Relaxed structures from a DFT study of C2H6 adsorbed on hydroxylated bixbyite Y2O3(111), with 3.1 bridging OH per nm²

They can include metastable forms and reference structures, such as a clean host or a free molecule. Learned potentials proposed many of the starting structures, and made any amorphous part.

A slab (C2H18O78Y48), relaxed in r2SCAN+rVV10 with the first 49 atoms held:
146
Lattice="14.9658 0 0 -7.4829 12.9608 0 0 0 32" pbc="T T F"
H -1.825 3.313 5.002
H 5.525 9.718 5.001
H -3.696 12.884 5
H 0.259 6.599 5.153
H -1.896 9.438 5.152
H 1.629 9.884 5.155
O -1.912 3.443 5.949
O 5.454 9.578 5.948
O -3.539 12.895 5.947
O 0.044 6.606 6.089
O -1.782 9.615 6.089
O 1.737 9.692 6.09
O 3.625 6.319 6.573
O -3.821 6.657 6.573
O 0.195 12.936 6.573
O 10.947 0.073 6.771
O 9.253 3.142 6.771
O 2.075 3.438 6.77
O 5.58 3.372 6.772
O 7.615 6.438 6.772
O 9.425 9.44 6.77
Y -1.958 5.545 7.085
Y 3.656 8.487 7.086
Y -1.699 11.879 7.085
Y 3.739 2.058 7.239
Y 7.326 2.067 7.162
Y 11.31 2.204 7.24
Y 9.509 5.306 7.162
Y 5.612 5.577 7.162
Y 7.397 8.688 7.24
Y 1.765 5.472 7.426
Y -0.001 8.637 7.362
Y -3.624 8.691 7.426
Y 1.857 11.748 7.427
Y 0.221 2.395 7.503
Y -5.519 11.567 7.505
Y 5.295 11.95 7.504
O 1.839 0.818 7.775
O 13.335 1.179 7.775
O 7.274 10.954 7.776
O 5.481 0.798 8.087
O 11.531 4.343 8.086
O -0.264 4.528 8.118
O 5.435 7.81 8.087
O 3.69 10.464 8.118
O -3.429 10.92 8.118
O -1.657 7.545 8.301
O 1.773 7.75 8.301
O -0.12 10.617 8.302
O 7.571 2.315 9.307
O 5.702 5.241 9.308
O 9.173 5.395 9.308
O 11.027 1.927 9.477
O 3.64 2.443 9.478
O 7.78 8.581 9.477
O 2.044 5.156 9.643
O -4.037 8.607 9.644
O 1.993 12.15 9.643
O 0.229 2.147 9.733
O -5.735 11.683 9.736
O 5.505 12.081 9.734
Y 2.101 0.945 10.112
Y 13.094 1.342 10.111
Y 7.253 10.663 10.112
Y 5.616 1.342 10.188
Y 10.993 4.19 10.188
Y 5.839 7.421 10.188
Y 0.004 4.321 10.323
Y -3.739 10.79 10.327
Y 3.734 10.8 10.325
Y 7.482 4.317 10.36
Y 9.131 1.217 10.485
Y 3.972 4.441 10.487
Y 1.876 7.293 10.535
Y 9.346 7.294 10.485
Y -2.104 7.685 10.538
Y 0.227 10.936 10.535
O -0.228 6.484 10.911
O 1.976 9.52 10.91
O -1.749 9.906 10.912
O 4.026 0.021 11.011
O 12.93 3.47 11.01
O 5.491 9.458 11.01
O 7.187 0.065 11.185
O 11.317 6.189 11.189
O 3.945 6.701 11.187
O 5.784 3.23 11.393
O 9.274 3.392 11.392
O 7.388 6.33 11.392
O 13.182 0.864 12.351
O 1.643 1.106 12.351
O 7.62 10.981 12.35
O 0.271 4.119 12.531
O -4.04 10.655 12.54
O 3.772 11.131 12.534
O 9.536 0.83 12.584
O 3.433 4.285 12.587
O 9.476 7.838 12.581
O 1.643 7.458 12.842
O 0.203 10.657 12.845
O -1.84 7.805 12.861
Y -0.207 6.237 13.148
Y -1.761 3.156 13.216
Y 2.178 9.657 13.152
Y 5.625 9.853 13.216
Y -1.959 10.016 13.155
Y -3.865 12.9 13.218
Y 7.483 12.957 13.287
Y 3.654 6.431 13.419
Y -3.743 6.576 13.426
Y 0.086 12.914 13.416
Y 9.356 3.053 13.543
Y 5.449 3.33 13.544
Y 7.642 6.572 13.543
Y 11.318 0.145 13.572
Y 1.951 3.081 13.572
Y 9.177 9.721 13.572
O 7.349 2.195 13.923
O -2.066 5.195 13.878
O 9.39 5.263 13.925
O 5.708 5.497 13.924
O 4.011 8.569 13.878
O -1.943 12.152 13.877
O 3.81 1.967 14.098
O 11.354 2.312 14.099
O 7.28 8.671 14.095
O -0.048 2.03 14.563
O 5.744 11.9 14.564
O -5.699 11.981 14.563
O 1.87 5.223 14.695
O -3.95 8.687 14.72
O 2.017 11.982 14.704
H 0.992 8.179 15.152
H -0.282 2.041 15.495
H -0.492 10.292 15.452
H 5.855 11.692 15.495
H -5.574 12.177 15.495
H 1.786 5.354 15.643
H -3.808 8.713 15.67
H -1.389 8.763 15.674
H 1.953 11.858 15.655
C 0.732 8.626 16.12
C -0.584 9.392 16.068
H 1.565 9.265 16.421
H 0.686 7.8 16.832
H -0.894 9.726 17.06

A slab (C2H18O78Y48), relaxed in r2SCAN+rVV10 with the first 49 atoms held:
146
Lattice="14.9658 0 0 -7.4829 12.9608 0 0 0 32" pbc="T T F"
H -1.825 3.313 5.002
H 5.525 9.718 5.001
H -3.696 12.884 5
H 0.259 6.599 5.153
H -1.896 9.438 5.152
H 1.629 9.884 5.155
O -1.912 3.443 5.949
O 5.454 9.578 5.948
O -3.539 12.895 5.947
O 0.044 6.606 6.089
O -1.782 9.615 6.089
O 1.737 9.692 6.09
O 3.625 6.319 6.573
O -3.821 6.657 6.573
O 0.195 12.936 6.573
O 10.947 0.073 6.771
O 9.253 3.142 6.771
O 2.075 3.438 6.77
O 5.58 3.372 6.772
O 7.615 6.438 6.772
O 9.425 9.44 6.77
Y -1.958 5.545 7.085
Y 3.656 8.487 7.086
Y -1.699 11.879 7.085
Y 3.739 2.058 7.239
Y 7.326 2.067 7.162
Y 11.31 2.204 7.24
Y 9.509 5.306 7.162
Y 5.612 5.577 7.162
Y 7.397 8.688 7.24
Y 1.765 5.472 7.426
Y -0.001 8.637 7.362
Y -3.624 8.691 7.426
Y 1.857 11.748 7.427
Y 0.221 2.395 7.503
Y -5.519 11.567 7.505
Y 5.295 11.95 7.504
O 1.839 0.818 7.775
O 13.335 1.179 7.775
O 7.274 10.954 7.776
O 5.481 0.798 8.087
O 11.531 4.343 8.086
O -0.264 4.528 8.118
O 5.435 7.81 8.087
O 3.69 10.464 8.118
O -3.429 10.92 8.118
O -1.657 7.545 8.301
O 1.773 7.75 8.301
O -0.12 10.617 8.302
O 7.572 2.313 9.308
O 5.703 5.242 9.307
O 9.172 5.394 9.307
O 11.027 1.926 9.478
O 3.64 2.443 9.477
O 7.779 8.581 9.477
O 2.043 5.157 9.644
O -4.041 8.607 9.642
O 1.992 12.148 9.644
O 0.229 2.149 9.735
O -5.736 11.684 9.735
O 5.506 12.081 9.734
Y 2.101 0.945 10.112
Y 13.094 1.343 10.112
Y 7.253 10.663 10.112
Y 5.616 1.341 10.188
Y 10.992 4.187 10.188
Y 5.836 7.42 10.189
Y 0.005 4.323 10.328
Y -3.741 10.79 10.325
Y 3.735 10.799 10.323
Y 7.482 4.316 10.359
Y 9.13 1.214 10.487
Y 3.972 4.441 10.485
Y 1.875 7.291 10.539
Y 9.342 7.294 10.483
Y -2.107 7.685 10.534
Y 0.225 10.934 10.535
O -0.227 6.489 10.912
O 1.978 9.516 10.911
O -1.753 9.907 10.909
O 4.025 0.021 11.01
O 12.931 3.471 11.011
O 5.492 9.458 11.01
O 7.186 0.062 11.187
O 11.312 6.187 11.183
O 3.943 6.702 11.189
O 5.786 3.228 11.392
O 9.273 3.389 11.393
O 7.387 6.33 11.391
O 1.642 1.104 12.349
O 13.182 0.865 12.351
O 7.621 10.979 12.351
O 0.272 4.132 12.541
O -4.046 10.655 12.535
O 3.776 11.131 12.531
O 9.534 0.826 12.587
O 3.436 4.282 12.58
O 9.473 7.839 12.581
O -1.854 7.804 12.845
O 0.199 10.65 12.84
O 1.638 7.459 12.864
Y 2.181 9.658 13.149
Y -1.761 3.158 13.218
Y -0.219 6.253 13.153
Y 5.626 9.853 13.216
Y -1.972 10.014 13.152
Y -3.867 12.9 13.216
Y 7.482 12.958 13.287
Y 3.655 6.426 13.427
Y -3.751 6.574 13.415
Y 0.083 12.905 13.42
Y 9.354 3.049 13.543
Y 5.45 3.327 13.543
Y 7.639 6.571 13.542
Y 11.319 0.144 13.572
Y 1.955 3.082 13.572
Y 9.176 9.723 13.572
O 7.348 2.189 13.924
O -2.076 5.197 13.876
O 9.385 5.262 13.922
O 5.709 5.495 13.924
O 4.013 8.569 13.877
O -1.947 12.144 13.878
O 3.813 1.964 14.095
O 11.353 2.311 14.098
O 7.282 8.671 14.099
O -0.048 2.031 14.563
O 5.744 11.899 14.564
O -5.699 11.981 14.564
O 1.941 5.186 14.725
O -3.918 8.703 14.708
O 2.021 11.963 14.695
H -0.11 9.614 15.084
H -0.28 2.04 15.495
H -1.215 7.286 15.469
H 5.853 11.691 15.495
H -5.574 12.179 15.495
H 1.953 11.827 15.644
H 1.853 5.293 15.675
H 0.553 7.294 15.73
H -3.782 8.706 15.659
C -0.405 7.692 16.084
C -0.405 9.214 16.062
H -1.388 9.627 16.305
H 0.303 9.628 16.782
H -0.559 7.304 17.092

A slab (C2H18O78Y48), relaxed in r2SCAN+rVV10 with the first 49 atoms held:
146
Lattice="14.9658 0 0 -7.4829 12.9608 0 0 0 32" pbc="T T F"
H -1.825 3.313 5.002
H 5.525 9.718 5.001
H -3.696 12.884 5
H 0.259 6.599 5.153
H -1.896 9.438 5.152
H 1.629 9.884 5.155
O -1.912 3.443 5.949
O 5.454 9.578 5.948
O -3.539 12.895 5.947
O 0.044 6.606 6.089
O -1.782 9.615 6.089
O 1.737 9.692 6.09
O 3.625 6.319 6.573
O -3.821 6.657 6.573
O 0.195 12.936 6.573
O 10.947 0.073 6.771
O 9.253 3.142 6.771
O 2.075 3.438 6.77
O 5.58 3.372 6.772
O 7.615 6.438 6.772
O 9.425 9.44 6.77
Y -1.958 5.545 7.085
Y 3.656 8.487 7.086
Y -1.699 11.879 7.085
Y 3.739 2.058 7.239
Y 7.326 2.067 7.162
Y 11.31 2.204 7.24
Y 9.509 5.306 7.162
Y 5.612 5.577 7.162
Y 7.397 8.688 7.24
Y 1.765 5.472 7.426
Y -0.001 8.637 7.362
Y -3.624 8.691 7.426
Y 1.857 11.748 7.427
Y 0.221 2.395 7.503
Y -5.519 11.567 7.505
Y 5.295 11.95 7.504
O 1.839 0.818 7.775
O 13.335 1.179 7.775
O 7.274 10.954 7.776
O 5.481 0.798 8.087
O 11.531 4.343 8.086
O -0.264 4.528 8.118
O 5.435 7.81 8.087
O 3.69 10.464 8.118
O -3.429 10.92 8.118
O -1.657 7.545 8.301
O 1.773 7.75 8.301
O -0.12 10.617 8.302
O 7.571 2.314 9.307
O 5.704 5.242 9.307
O 9.173 5.396 9.308
O 11.026 1.927 9.477
O 3.641 2.442 9.477
O 7.78 8.582 9.478
O 2.045 5.154 9.642
O -4.038 8.607 9.644
O 1.991 12.148 9.645
O 0.229 2.147 9.733
O -5.737 11.685 9.735
O 5.504 12.08 9.735
Y 2.101 0.946 10.112
Y 13.093 1.343 10.111
Y 7.252 10.664 10.113
Y 5.617 1.341 10.189
Y 10.992 4.189 10.188
Y 5.839 7.421 10.188
Y 0.005 4.322 10.324
Y -3.741 10.792 10.323
Y 3.732 10.799 10.328
Y 7.483 4.317 10.359
Y 9.129 1.215 10.485
Y 3.973 4.44 10.484
Y 1.876 7.29 10.534
Y 9.346 7.295 10.487
Y -2.103 7.684 10.535
Y 0.226 10.935 10.539
O -0.224 6.485 10.909
O 1.972 9.516 10.912
O -1.752 9.911 10.912
O 4.024 0.023 11.01
O 12.931 3.471 11.009
O 5.49 9.459 11.012
O 7.186 0.06 11.189
O 11.316 6.188 11.187
O 3.947 6.699 11.184
O 5.785 3.228 11.392
O 9.273 3.392 11.392
O 7.39 6.332 11.393
O 13.184 0.866 12.349
O 1.642 1.107 12.351
O 7.621 10.98 12.351
O 0.274 4.123 12.534
O -4.049 10.661 12.531
O 3.765 11.127 12.54
O 9.534 0.83 12.58
O 3.435 4.282 12.583
O 9.479 7.84 12.587
O 1.647 7.451 12.844
O -1.843 7.803 12.841
O 0.199 10.647 12.862
Y -1.976 10.016 13.149
Y -1.76 3.157 13.215
Y -0.206 6.24 13.152
Y 2.172 9.642 13.154
Y 5.623 9.853 13.219
Y -3.867 12.903 13.217
Y 7.482 12.958 13.287
Y 3.659 6.424 13.416
Y -3.739 6.576 13.419
Y 0.085 12.909 13.427
Y 9.355 3.052 13.542
Y 5.45 3.327 13.543
Y 7.644 6.572 13.544
Y 11.314 0.148 13.572
Y 1.952 3.081 13.573
Y 9.178 9.726 13.572
O 7.348 2.193 13.924
O -2.065 5.197 13.877
O 9.392 5.264 13.924
O 5.711 5.494 13.923
O 4.014 8.562 13.877
O -1.949 12.147 13.878
O 3.81 1.967 14.1
O 11.354 2.315 14.094
O 7.284 8.673 14.098
O -0.048 2.031 14.564
O 5.744 11.9 14.563
O -5.699 11.982 14.564
O 1.888 5.219 14.704
O -3.891 8.726 14.694
O 2.017 12.039 14.722
H -0.886 8.025 15.137
H -0.283 2.041 15.495
H 1.682 8.259 15.458
H 5.851 11.694 15.495
H -5.572 12.18 15.495
H -3.735 8.734 15.642
H 1.813 5.336 15.655
H 0.804 9.803 15.667
H 1.968 11.906 15.672
C -0.378 8.035 16.11
C 0.943 8.792 16.066
H -0.244 6.996 16.422
H -1.079 8.493 16.811
H 1.38 8.897 17.06

A slab (C2H18O78Y48), relaxed in r2SCAN+rVV10 with the first 49 atoms held:
146
Lattice="14.9658 0 0 -7.4829 12.9608 0 0 0 32" pbc="T T F"
H -1.825 3.313 5.002
H 5.525 9.718 5.001
H -3.696 12.884 5
H 0.259 6.599 5.153
H -1.896 9.438 5.152
H 1.629 9.884 5.155
O -1.912 3.443 5.949
O 5.454 9.578 5.948
O -3.539 12.895 5.947
O 0.044 6.606 6.089
O -1.782 9.615 6.089
O 1.737 9.692 6.09
O 3.625 6.319 6.573
O -3.821 6.657 6.573
O 0.195 12.936 6.573
O 10.947 0.073 6.771
O 9.253 3.142 6.771
O 2.075 3.438 6.77
O 5.58 3.372 6.772
O 7.615 6.438 6.772
O 9.425 9.44 6.77
Y -1.958 5.545 7.085
Y 3.656 8.487 7.086
Y -1.699 11.879 7.085
Y 3.739 2.058 7.239
Y 7.326 2.067 7.162
Y 11.31 2.204 7.24
Y 9.509 5.306 7.162
Y 5.612 5.577 7.162
Y 7.397 8.688 7.24
Y 1.765 5.472 7.426
Y -0.001 8.637 7.362
Y -3.624 8.691 7.426
Y 1.857 11.748 7.427
Y 0.221 2.395 7.503
Y -5.519 11.567 7.505
Y 5.295 11.95 7.504
O 1.839 0.818 7.775
O 13.335 1.179 7.775
O 7.274 10.954 7.776
O 5.481 0.798 8.087
O 11.531 4.343 8.086
O -0.264 4.528 8.118
O 5.435 7.81 8.087
O 3.69 10.464 8.118
O -3.429 10.92 8.118
O -1.657 7.545 8.301
O 1.773 7.75 8.301
O -0.12 10.617 8.302
O 7.572 2.313 9.307
O 5.704 5.242 9.307
O 9.172 5.394 9.307
O 11.027 1.926 9.478
O 3.64 2.443 9.477
O 7.779 8.581 9.477
O 2.043 5.157 9.644
O -4.04 8.607 9.642
O 1.992 12.148 9.644
O 0.229 2.149 9.735
O -5.736 11.684 9.735
O 5.506 12.081 9.734
Y 2.101 0.945 10.112
Y 13.094 1.343 10.112
Y 7.253 10.663 10.112
Y 5.616 1.341 10.188
Y 10.992 4.187 10.188
Y 5.837 7.42 10.189
Y 0.005 4.323 10.328
Y -3.741 10.79 10.325
Y 3.735 10.799 10.324
Y 7.482 4.316 10.359
Y 9.13 1.214 10.487
Y 3.972 4.441 10.484
Y 1.875 7.291 10.539
Y 9.342 7.294 10.483
Y -2.107 7.685 10.534
Y 0.225 10.934 10.536
O -0.227 6.489 10.911
O 1.978 9.516 10.912
O -1.753 9.907 10.909
O 4.026 0.021 11.01
O 12.931 3.471 11.011
O 5.492 9.458 11.01
O 7.186 0.062 11.187
O 11.312 6.187 11.184
O 3.943 6.702 11.188
O 5.786 3.228 11.392
O 9.274 3.389 11.393
O 7.387 6.33 11.391
O 1.643 1.104 12.349
O 13.183 0.865 12.351
O 7.622 10.979 12.351
O 0.272 4.132 12.541
O -4.046 10.656 12.535
O 3.776 11.131 12.531
O 9.534 0.826 12.587
O 3.437 4.282 12.579
O 9.474 7.839 12.582
O -1.853 7.804 12.844
O 0.199 10.65 12.84
O 1.638 7.458 12.864
Y 2.181 9.658 13.149
Y -1.76 3.158 13.218
Y -0.219 6.253 13.153
Y 5.627 9.853 13.217
Y -1.973 10.014 13.152
Y -3.866 12.9 13.216
Y 7.483 12.958 13.287
Y 3.656 6.425 13.427
Y -3.75 6.574 13.415
Y 0.084 12.905 13.42
Y 9.354 3.049 13.544
Y 5.45 3.327 13.542
Y 7.639 6.571 13.543
Y 11.319 0.144 13.572
Y 1.956 3.082 13.572
Y 9.177 9.723 13.572
O 7.348 2.189 13.924
O -2.076 5.197 13.876
O 9.386 5.261 13.923
O 5.71 5.495 13.924
O 4.013 8.569 13.877
O -1.947 12.144 13.878
O 3.814 1.964 14.094
O 11.354 2.311 14.098
O 7.283 8.671 14.099
O -0.047 2.03 14.563
O 5.745 11.899 14.564
O -5.698 11.981 14.564
O 1.947 5.184 14.727
O -3.913 8.706 14.707
O 2.021 11.963 14.695
H -0.102 9.613 15.084
H -0.279 2.04 15.495
H -1.215 7.292 15.47
H 5.853 11.691 15.495
H -5.573 12.179 15.495
H 1.952 11.827 15.644
H 1.859 5.29 15.677
H 0.555 7.285 15.722
H -3.777 8.71 15.658
C -0.398 7.689 16.082
C -0.386 9.212 16.065
H -1.361 9.632 16.325
H 0.338 9.617 16.776
H -0.549 7.299 17.089
